Relaxed structures from a DFT study of an O vacancy in a stack of monoclinic HfO2(010) between W(110) electrodes with 5.6 more O per nm²

They can include metastable forms and reference structures, such as a clean host or a free molecule. Learned potentials proposed many of the starting structures, and made any amorphous part.

A periodic cell (Hf56O123W75, net moment 1 μB), relaxed in r2SCAN:
254
Lattice="10.59 0 0 -1.6816 10.0883 0 -0.566 0.2273 30.3975" pbc="T T T"
W 2.515 0.9 0.043
W 5.686 6.889 0.001
W 10.464 0.083 0.12
W 2.668 3.522 0.064
W 0.266 5.511 0.087
W 3.063 8.838 0.07
W 6.398 0.473 2.139
W 4.451 7.878 2.145
W 9.103 1.144 2.217
W 3.961 2.488 2.228
W 6.656 3.158 2.167
W 9.357 3.824 2.21
W 1.455 4.497 2.245
W 4.19 5.181 2.192
W 6.89 5.85 2.172
W -1.005 6.53 2.205
W 1.696 7.18 2.249
W 7.159 8.54 2.185
W -0.721 9.214 2.25
W 1.993 9.875 2.2
W 1.216 1.823 2.26
W 5.165 1.477 4.393
W 7.867 2.142 4.434
W 2.703 3.49 4.436
W 5.426 4.16 4.415
W 8.136 4.84 4.449
W 2.966 6.18 4.413
W 5.671 6.848 4.42
W 8.383 7.523 4.449
W 3.224 8.879 4.414
W 5.926 9.538 4.426
W 10.316 0.127 4.463
W 2.428 0.799 4.451
W -0.027 2.824 4.456
W 0.238 5.502 4.492
W 0.496 8.195 4.454
W 3.912 2.465 6.618
W 4.183 5.143 6.635
W 2.031 9.877 6.624
W 6.383 0.443 6.676
W 9.102 1.137 6.703
W 1.207 1.805 6.66
W 6.644 3.16 6.652
W 9.348 3.825 6.741
W 1.455 4.483 6.671
W 6.911 5.834 6.659
W 1.753 7.19 6.674
W 4.437 7.843 6.664
W 7.15 8.532 6.688
W -0.747 9.184 6.716
W -1.001 6.498 6.762
W 2.421 0.756 8.825
W 5.138 1.529 8.819
W 5.33 4.165 8.771
W 2.919 6.052 8.845
W 5.596 6.886 8.786
W 0.622 8.239 8.752
W 5.86 9.588 8.828
W 10.324 0.142 8.884
W 7.769 2.119 8.9
W 2.671 3.366 8.896
W 0.376 5.489 8.946
W -0.002 2.834 8.963
W 8.043 4.799 8.984
W 8.217 7.49 9.02
W 3.18 8.816 8.971
O -0.459 7.15 10.126
O 4.902 8.318 10.203
O -0.749 4.481 10.318
O 4.714 5.702 10.446
O 8.19 8.932 10.536
O 7.822 0.729 10.621
O 7.808 3.373 10.625
O -0.26 1.511 10.662
O 1.834 5.857 10.686
O 7.697 6.212 10.723
O 5.08 0.903 10.771
O 2.085 8.483 10.782
O 2.41 0.625 10.862
O 3.078 3.323 10.92
Hf 6.546 2.06 11.583
Hf 1.456 2.207 11.618
Hf 5.971 7.138 11.649
Hf 0.736 7.239 11.794
Hf 9.345 0.101 12.015
Hf 8.446 4.807 12.044
Hf 3.197 4.975 12.037
Hf 2.249 10.084 12.146
O 6.694 3.86 12.724
O 6.045 8.902 12.675
O 1.457 3.939 12.764
O 0.669 8.883 12.931
O -0.69 6.247 13
O 4.638 6.321 13.028
O 0.14 1.285 13.159
O 5.404 1.266 13.23
O 8.025 1.336 13.18
O 1.985 6.344 13.25
O 7.245 6.273 13.226
O 2.743 1.345 13.28
O 9.384 3.827 13.55
O 3.346 8.866 13.477
O 8.551 8.928 13.513
O 4.075 3.886 13.569
Hf 0.516 4.915 14.235
Hf 5.809 4.903 14.205
Hf 5.008 9.945 14.169
Hf -0.349 10.003 14.261
Hf 8.511 7.223 14.635
Hf 9.35 2.137 14.671
Hf 4.066 2.161 14.702
Hf 3.238 7.229 14.687
O 0.498 3.193 15.348
O 5.809 3.205 15.358
O -0.398 8.261 15.385
O 4.97 8.266 15.387
O 7.94 0.727 15.7
O 2.633 0.762 15.748
O -0.879 5.806 15.748
O 1.78 5.805 15.726
O 7.076 5.78 15.716
O 5.296 0.746 15.803
O -0.008 0.758 15.8
O 4.438 5.806 15.75
O 2.276 8.268 16.115
O 3.152 3.211 16.186
O 8.451 3.166 16.179
O 7.553 8.236 16.172
Hf 6.702 2.123 16.816
Hf 1.421 2.162 16.847
Hf 5.881 7.096 16.782
Hf 0.56 7.189 16.824
Hf 7.661 9.986 17.222
Hf 3.147 4.949 17.259
Hf 8.458 4.919 17.259
Hf 2.318 9.991 17.256
O 1.42 3.896 17.93
O 6.725 3.858 17.938
O 0.598 8.918 17.954
O 0.127 1.274 18.303
O 5.416 1.298 18.311
O -0.719 6.303 18.285
O 4.603 6.324 18.269
O 8.045 1.1 18.375
O 2.776 1.282 18.375
O 1.945 6.343 18.361
O 7.227 6.323 18.358
O 9.351 3.851 18.738
O 3.344 8.903 18.656
O 8.46 8.923 18.747
O 4.057 3.904 18.758
Hf 0.497 4.923 19.424
Hf 5.809 4.919 19.426
Hf -0.337 9.976 19.431
Hf 4.917 10.037 19.505
Hf 3.232 7.195 19.829
Hf 9.351 2.137 19.879
Hf 4.037 2.169 19.852
Hf 8.5 7.194 19.864
O 5.028 8.243 20.44
O 0.481 3.178 20.504
O 5.783 3.191 20.53
O -0.352 8.239 20.5
O 1.787 5.811 20.846
O 2.628 0.747 20.87
O 7.924 0.77 20.923
O -0.856 5.799 20.948
O 4.438 5.829 20.942
O 7.081 5.815 20.875
O 5.286 0.744 20.953
O -0.027 0.752 20.994
O 3.112 3.202 21.302
O 8.428 3.207 21.322
O 2.319 8.268 21.288
O 7.629 8.245 21.377
Hf 1.403 2.124 22.031
Hf 0.581 7.178 21.996
Hf 5.885 7.21 22.023
Hf 6.712 2.159 22.055
Hf 3.153 4.941 22.412
Hf 8.457 4.947 22.454
Hf 2.32 9.973 22.464
Hf 7.604 9.976 22.502
O 1.418 3.879 23.058
O 6.723 3.887 23.109
O 0.578 8.913 23.117
O 5.85 8.941 23.119
O 0.122 1.238 23.544
O 2.773 1.283 23.479
O 5.419 1.269 23.494
O -0.713 6.342 23.456
O 1.955 6.343 23.464
O 4.597 6.344 23.464
O 7.24 6.343 23.543
O 8.056 1.277 23.577
O 4.08 3.895 23.845
O 9.345 3.858 23.872
O 3.229 8.919 23.925
O 8.477 8.915 24.005
Hf 0.501 4.926 24.543
Hf 5.812 4.964 24.576
Hf -0.35 9.908 24.604
Hf 4.932 9.957 24.666
Hf 3.975 2.192 25.011
Hf 3.256 7.164 25.032
Hf 9.275 2.156 25.095
Hf 8.517 7.178 25.129
O 0.393 3.215 25.636
O 5.631 3.307 25.737
O 4.95 8.236 25.776
O -0.38 8.262 25.827
O 2.548 0.774 25.943
O 1.854 5.775 25.914
O 7.139 5.77 26.038
O 7.825 0.768 26.106
O -0.802 5.776 26.061
O 4.493 5.803 26.126
O 5.182 0.886 26.261
O 2.943 3.225 26.348
O 8.197 3.262 26.368
O 2.273 8.313 26.387
O -0.193 0.854 26.483
O 7.507 8.256 26.579
Hf 0.774 7.009 27.148
Hf 5.955 6.99 27.219
Hf 1.213 2.339 27.298
Hf 6.561 2.347 27.258
Hf 2.034 10.006 27.445
Hf 3.493 4.708 27.702
Hf 8.84 4.775 27.713
Hf 7.355 9.954 27.686
O -0.527 3.165 28.281
O 2.305 1.044 28.437
O 2.43 6.349 28.392
O 4.8 3.041 28.53
O 1.909 3.795 28.494
O -0.24 5.933 28.483
O 7.484 1.057 28.634
O 7.65 6.343 28.639
O 1.008 8.569 28.596
O 7.293 3.712 28.705
O 5.061 5.777 28.686
O 5.745 8.467 28.666
O -1.81 9.008 29.017
O 3.377 10.25 29.023
W -0.531 2.983 30.276
W -0.097 8.472 30.336
W 5.444 9.803 30.278
W 4.609 1.772 30.354
W 7.44 2.35 30.383
W 4.834 4.389 30.356
W 7.587 5.039 30.377
W 2.388 6.42 30.39
W 7.868 7.666 30.368

A periodic cell (Hf56O123W75, net moment 1 μB), relaxed in r2SCAN:
254
Lattice="10.59 0 0 -1.6816 10.0883 0 -0.566 0.2273 30.3975" pbc="T T T"
W 2.519 0.909 0.046
W 5.692 6.898 0.003
W 10.469 0.092 0.122
W 2.674 3.53 0.067
W 0.271 5.521 0.088
W 3.069 8.845 0.072
W 6.404 0.482 2.141
W 4.457 7.887 2.148
W 9.108 1.153 2.22
W 3.967 2.497 2.23
W 6.661 3.168 2.169
W 9.363 3.834 2.213
W 1.461 4.506 2.248
W 4.195 5.191 2.194
W 6.895 5.858 2.175
W -0.999 6.54 2.208
W 7.165 8.55 2.188
W 1.999 9.883 2.202
W 1.222 1.832 2.262
W 1.702 7.19 2.251
W -0.715 9.223 2.253
W 5.171 1.487 4.396
W 7.873 2.153 4.438
W 2.71 3.5 4.439
W 5.432 4.172 4.421
W 2.972 6.191 4.418
W 5.678 6.86 4.424
W 3.23 8.889 4.418
W 5.931 9.548 4.43
W 10.323 0.135 4.465
W 2.435 0.809 4.454
W -0.02 2.835 4.457
W 8.143 4.849 4.451
W 0.246 5.514 4.496
W 8.389 7.532 4.452
W 0.502 8.205 4.458
W 3.918 2.48 6.623
W 4.19 5.156 6.64
W 2.039 9.887 6.633
W 6.387 0.453 6.681
W 9.112 1.146 6.702
W 1.213 1.815 6.66
W 6.652 3.173 6.652
W 9.356 3.834 6.744
W 1.461 4.493 6.673
W 6.915 5.843 6.667
W 1.763 7.205 6.685
W 4.439 7.856 6.673
W 7.158 8.542 6.69
W -0.74 9.192 6.719
W -0.996 6.507 6.765
W 2.425 0.77 8.818
W 5.157 1.554 8.811
W 5.334 4.176 8.793
W 2.921 6.079 8.84
W 5.59 6.898 8.783
W 0.634 8.249 8.761
W 5.881 9.585 8.819
W 10.336 0.147 8.891
W 7.783 2.124 8.894
W 2.676 3.378 8.898
W 0.008 2.842 8.966
W 8.047 4.802 8.986
W 0.383 5.494 8.951
W 8.227 7.497 9.022
W 3.177 8.888 9.045
O -0.462 7.154 10.119
O 4.928 8.317 10.214
O -0.753 4.486 10.321
O 4.72 5.709 10.449
O 8.202 8.939 10.539
O 7.839 0.737 10.611
O 7.805 3.365 10.619
O 5.133 0.708 10.696
O -0.253 1.514 10.662
O 1.824 5.858 10.687
O 7.7 6.215 10.725
O 2.057 8.462 10.8
O 2.428 0.642 10.861
O 3.08 3.325 10.927
Hf 6.515 2.044 11.534
Hf 1.456 2.21 11.621
Hf 5.973 7.135 11.657
Hf 0.715 7.227 11.803
Hf 9.339 0.104 12.019
Hf 8.432 4.793 12.044
Hf 3.191 4.982 12.035
Hf 2.234 10.071 12.148
O 6.674 3.848 12.704
O 6.042 8.899 12.679
O 1.447 3.941 12.762
O 0.659 8.879 12.935
O -0.704 6.242 13.01
O 4.633 6.322 13.027
O 0.133 1.283 13.16
O 5.379 1.268 13.181
O 8.016 1.33 13.183
O 7.239 6.261 13.227
O 2.731 1.34 13.284
O 1.977 6.343 13.253
O 3.338 8.864 13.479
O 8.544 8.924 13.515
O 9.375 3.822 13.551
O 4.061 3.891 13.572
Hf 0.509 4.91 14.239
Hf 5.804 4.893 14.197
Hf 4.997 9.95 14.161
Hf -0.36 10 14.266
Hf 8.506 7.217 14.637
Hf 9.339 2.132 14.67
Hf 4.054 2.162 14.696
Hf 3.234 7.226 14.688
O 0.492 3.188 15.348
O 5.807 3.197 15.347
O -0.405 8.257 15.389
O 4.967 8.267 15.381
O 7.931 0.723 15.7
O 1.775 5.802 15.727
O 4.434 5.804 15.748
O 7.069 5.777 15.713
O 5.287 0.745 15.784
O -0.017 0.755 15.801
O 2.626 0.76 15.75
O -0.885 5.803 15.751
O 2.272 8.266 16.114
O 3.148 3.208 16.184
O 8.445 3.164 16.178
O 7.548 8.232 16.174
Hf 6.697 2.121 16.813
Hf 1.415 2.16 16.848
Hf 5.876 7.095 16.778
Hf 0.555 7.187 16.826
Hf 7.654 9.982 17.223
Hf 3.144 4.947 17.258
Hf 8.452 4.916 17.26
Hf 2.313 9.989 17.252
O 1.417 3.894 17.93
O 6.718 3.857 17.933
O 0.596 8.917 17.954
O 0.122 1.273 18.303
O 5.411 1.295 18.302
O -0.722 6.302 18.287
O 4.598 6.323 18.267
O 8.04 1.1 18.375
O 2.772 1.281 18.375
O 1.941 6.341 18.361
O 7.222 6.321 18.357
O 9.347 3.85 18.738
O 3.34 8.903 18.654
O 8.457 8.922 18.747
O 4.054 3.902 18.756
Hf 0.494 4.923 19.425
Hf 5.805 4.92 19.425
Hf -0.34 9.975 19.432
Hf 4.914 10.036 19.503
Hf 3.229 7.196 19.828
Hf 9.348 2.137 19.879
Hf 4.033 2.168 19.851
Hf 8.496 7.193 19.864
O 5.026 8.243 20.437
O 0.478 3.178 20.504
O 5.78 3.191 20.528
O -0.355 8.239 20.5
O 1.784 5.811 20.846
O 2.625 0.748 20.869
O 5.283 0.744 20.95
O 7.921 0.77 20.922
O -0.859 5.799 20.949
O 4.435 5.83 20.941
O 7.078 5.815 20.874
O -0.029 0.752 20.994
O 3.11 3.203 21.3
O 8.426 3.208 21.322
O 2.318 8.269 21.287
O 7.627 8.246 21.377
Hf 1.401 2.125 22.031
Hf 0.579 7.179 21.996
Hf 5.883 7.212 22.022
Hf 6.71 2.16 22.054
Hf 3.152 4.942 22.412
Hf 8.455 4.948 22.455
Hf 2.319 9.975 22.463
Hf 7.602 9.977 22.502
O 1.417 3.88 23.058
O 6.722 3.889 23.109
O 0.577 8.915 23.117
O 5.848 8.944 23.118
O 0.121 1.241 23.544
O 2.772 1.285 23.478
O 5.417 1.272 23.492
O -0.714 6.344 23.457
O 1.954 6.345 23.464
O 4.596 6.345 23.463
O 7.239 6.345 23.543
O 8.055 1.279 23.578
O 4.079 3.898 23.845
O 9.345 3.861 23.873
O 3.228 8.922 23.924
O 8.476 8.917 24.005
Hf 0.501 4.928 24.543
Hf 5.811 4.967 24.576
Hf -0.35 9.911 24.604
Hf 4.932 9.961 24.666
Hf 3.974 2.195 25.011
Hf 3.257 7.167 25.031
Hf 9.274 2.158 25.097
Hf 8.518 7.181 25.129
O 0.393 3.218 25.637
O 5.632 3.31 25.737
O 4.952 8.239 25.773
O -0.379 8.265 25.826
O 2.548 0.777 25.943
O 1.855 5.778 25.914
O 7.14 5.774 26.038
O 7.825 0.771 26.108
O -0.801 5.779 26.062
O 4.494 5.807 26.127
O 5.182 0.89 26.26
O 2.944 3.228 26.35
O 8.198 3.266 26.371
O 2.275 8.317 26.387
O -0.194 0.858 26.486
O 7.51 8.26 26.58
Hf 0.776 7.013 27.147
Hf 5.958 6.995 27.221
Hf 1.212 2.344 27.301
Hf 6.561 2.352 27.26
Hf 2.034 10.01 27.445
Hf 3.495 4.713 27.702
Hf 8.841 4.781 27.715
Hf 7.354 9.956 27.688
O -0.525 3.173 28.284
O 2.308 1.05 28.438
O 2.433 6.355 28.393
O 4.803 3.049 28.531
O 1.911 3.8 28.497
O -0.238 5.939 28.484
O 7.486 1.066 28.637
O 7.651 6.35 28.641
O 1.009 8.575 28.595
O 7.294 3.719 28.708
O 5.063 5.785 28.689
O 5.746 8.478 28.66
O -1.808 9.017 29.022
O 3.377 10.259 29.023
W -0.527 2.991 30.281
W -0.091 8.479 30.337
W 5.45 9.809 30.28
W 4.612 1.78 30.357
W 7.447 2.359 30.384
W 4.838 4.397 30.357
W 7.59 5.048 30.38
W 2.392 6.429 30.392
W 7.871 7.675 30.374

A periodic cell (Hf56O123W75), relaxed in r2SCAN:
254
Lattice="10.59 0 0 -1.6816 10.0883 0 -0.566 0.2273 30.3975" pbc="T T T"
W 2.512 0.904 0.043
W 5.679 6.887 0.001
W 10.461 0.088 0.128
W 2.664 3.523 0.066
W 0.261 5.515 0.088
W 3.06 8.839 0.07
W 6.398 0.476 2.141
W 4.448 7.881 2.148
W 9.102 1.149 2.22
W 3.959 2.492 2.229
W 6.655 3.162 2.166
W 9.355 3.829 2.212
W 1.453 4.501 2.248
W 4.187 5.184 2.195
W 6.888 5.853 2.17
W -1.008 6.536 2.206
W 1.693 7.184 2.249
W 7.154 8.544 2.185
W 1.991 9.878 2.202
W 1.215 1.828 2.264
W -0.724 9.219 2.251
W 5.165 1.482 4.394
W 7.867 2.148 4.437
W 2.703 3.496 4.439
W 5.426 4.166 4.416
W 2.965 6.186 4.417
W 5.671 6.853 4.423
W 8.382 7.529 4.45
W 3.223 8.885 4.416
W 5.924 9.543 4.429
W 10.314 0.132 4.466
W 2.428 0.805 4.452
W -0.028 2.83 4.459
W 8.135 4.846 4.45
W 0.238 5.508 4.493
W 0.495 8.2 4.457
W 3.914 2.472 6.62
W 4.184 5.15 6.638
W 2.033 9.883 6.628
W 6.383 0.449 6.679
W 9.102 1.144 6.71
W 1.208 1.812 6.66
W 6.644 3.167 6.652
W 9.348 3.832 6.743
W 1.455 4.491 6.675
W 6.912 5.84 6.661
W 1.753 7.198 6.68
W 4.438 7.848 6.67
W 7.154 8.54 6.691
W -0.745 9.192 6.716
W -1.001 6.505 6.764
W 2.419 0.766 8.827
W 5.143 1.538 8.821
W 5.326 4.174 8.775
W 5.602 6.893 8.782
W 0.626 8.248 8.76
W 5.859 9.593 8.833
W 10.333 0.153 8.889
W 7.759 2.132 8.907
W 2.668 3.372 8.899
W 2.924 6.06 8.853
W -0.006 2.847 8.963
W 8.05 4.801 8.993
W 0.378 5.499 8.955
W 8.223 7.494 9.017
W 3.182 8.829 8.986
O -0.463 7.156 10.124
O 4.91 8.313 10.203
O -0.757 4.485 10.309
O 4.71 5.702 10.411
O 8.18 8.948 10.514
O 7.821 0.742 10.602
O 7.8 3.381 10.631
O -0.26 1.516 10.652
O 1.826 5.866 10.677
O 7.681 6.216 10.713
O 2.413 0.647 10.85
O 5.095 0.889 10.764
O 2.069 8.493 10.767
O 3.068 3.332 10.916
Hf 6.547 2.065 11.61
Hf 1.446 2.211 11.636
Hf 5.961 7.14 11.679
Hf 0.723 7.245 11.811
Hf 9.34 0.103 12.025
Hf 8.427 4.815 12.066
Hf 3.182 4.973 12.057
Hf 2.24 10.094 12.153
O 6.672 3.877 12.731
O 6.037 8.909 12.659
O 1.446 3.948 12.759
O 0.648 8.903 12.91
O -0.7 6.243 12.985
O 4.626 6.325 13.012
O 0.131 1.289 13.148
O 5.387 1.28 13.221
O 8.014 1.342 13.156
O 7.235 6.283 13.224
O 1.976 6.352 13.246
O 2.73 1.355 13.276
O 9.379 3.823 13.54
O 3.325 8.876 13.469
O 8.535 8.934 13.507
O 4.058 3.902 13.579
Hf 0.501 4.919 14.249
Hf 4.992 9.958 14.179
Hf 5.797 4.929 14.252
Hf -0.368 10.011 14.281
Hf 9.343 2.135 14.69
Hf 4.053 2.172 14.713
Hf 3.232 7.233 14.697
Hf 8.494 7.229 14.658
O 0.491 3.197 15.349
O 4.978 8.26 15.338
O 5.797 3.216 15.36
O -0.387 8.254 15.364
O 2.629 0.764 15.748
O 7.928 0.756 15.671
O -0.884 5.81 15.74
O 1.77 5.811 15.723
O 7.069 5.821 15.725
O -0.024 0.762 15.796
O 5.288 0.752 15.787
O 4.419 5.822 15.754
O 2.29 8.269 16.125
O 3.141 3.214 16.187
O 8.442 3.194 16.162
O 7.577 8.25 16.169
Hf 6.708 2.126 16.822
Hf 0.559 7.194 16.829
Hf 5.874 7.208 16.85
Hf 1.409 2.155 16.857
Hf 8.44 4.935 17.257
Hf 3.15 4.951 17.267
Hf 2.328 9.993 17.264
Hf 7.606 9.959 17.275
O 1.415 3.898 17.928
O 6.719 3.869 17.927
O 0.597 8.925 17.941
O 0.139 1.285 18.321
O 5.441 1.275 18.304
O -0.724 6.317 18.279
O 4.59 6.332 18.286
O 8.072 1.215 18.371
O 2.789 1.283 18.375
O 1.936 6.343 18.363
O 7.225 6.326 18.37
O 4.065 3.894 18.75
O 9.347 3.873 18.742
O 3.298 8.911 18.699
O 8.493 8.931 18.761
Hf 0.492 4.927 19.419
Hf 5.803 4.924 19.417
Hf -0.328 9.978 19.425
Hf 5.006 9.952 19.38
Hf 3.224 7.196 19.842
Hf 4.065 2.147 19.86
Hf 9.353 2.144 19.869
Hf 8.498 7.197 19.864
O 0.485 3.192 20.511
O 5.79 3.201 20.525
O -0.345 8.238 20.503
O 5.005 8.235 20.471
O 2.631 0.742 20.874
O 7.929 0.745 20.893
O 1.783 5.808 20.853
O 7.076 5.813 20.882
O -0.019 0.757 21
O 5.278 0.764 20.981
O -0.863 5.801 20.952
O 4.435 5.818 20.952
O 3.118 3.195 21.3
O 8.422 3.196 21.323
O 2.315 8.257 21.313
O 7.627 8.242 21.381
Hf 1.408 2.124 22.018
Hf 6.705 2.128 22.019
Hf 0.577 7.18 21.994
Hf 5.879 7.205 22.015
Hf 3.153 4.933 22.406
Hf 8.446 4.935 22.443
Hf 2.335 9.98 22.448
Hf 7.605 9.978 22.485
O 1.422 3.872 23.065
O 6.719 3.869 23.107
O 0.578 8.91 23.12
O 5.859 8.931 23.13
O 2.779 1.279 23.483
O 5.43 1.269 23.52
O -0.715 6.34 23.464
O 1.954 6.335 23.475
O 4.598 6.341 23.472
O 0.126 1.239 23.55
O 8.062 1.269 23.568
O 7.242 6.331 23.552
O 4.083 3.893 23.85
O 9.348 3.859 23.872
O 3.236 8.919 23.931
O 8.481 8.916 24.005
Hf 0.506 4.928 24.532
Hf 5.818 4.954 24.562
Hf -0.343 9.905 24.588
Hf 4.941 9.949 24.649
Hf 3.982 2.187 25.001
Hf 3.258 7.162 25.025
Hf 9.28 2.158 25.075
Hf 8.52 7.175 25.115
O 0.393 3.219 25.637
O 5.629 3.315 25.752
O 4.946 8.238 25.793
O -0.381 8.264 25.834
O 1.855 5.772 25.925
O 2.538 0.781 25.951
O 7.143 5.771 26.047
O 7.82 0.774 26.106
O -0.799 5.777 26.066
O 4.494 5.803 26.129
O 5.177 0.895 26.282
O 2.948 3.224 26.35
O 8.204 3.26 26.369
O 2.269 8.312 26.393
O -0.196 0.864 26.495
O 7.501 8.261 26.578
Hf 0.768 7.011 27.139
Hf 6.569 2.342 27.243
Hf 5.951 6.99 27.209
Hf 1.225 2.339 27.281
Hf 2.033 10.007 27.437
Hf 3.492 4.712 27.691
Hf 8.84 4.777 27.704
Hf 7.358 9.958 27.664
O -0.523 3.169 28.288
O 2.305 1.044 28.447
O 2.429 6.348 28.4
O 1.913 3.79 28.497
O -0.243 5.939 28.487
O 7.489 1.055 28.639
O 4.796 3.046 28.554
O 7.653 6.342 28.646
O 1.012 8.569 28.611
O 7.295 3.71 28.709
O 5.059 5.777 28.69
O 5.759 8.451 28.696
O -1.818 9.023 29.017
O 3.376 10.248 29.027
W -0.531 2.989 30.273
W -0.104 8.475 30.333
W 5.437 9.808 30.281
W 4.607 1.77 30.355
W 7.445 2.352 30.378
W 4.831 4.39 30.355
W 7.586 5.042 30.375
W 2.387 6.421 30.389
W 7.864 7.67 30.361
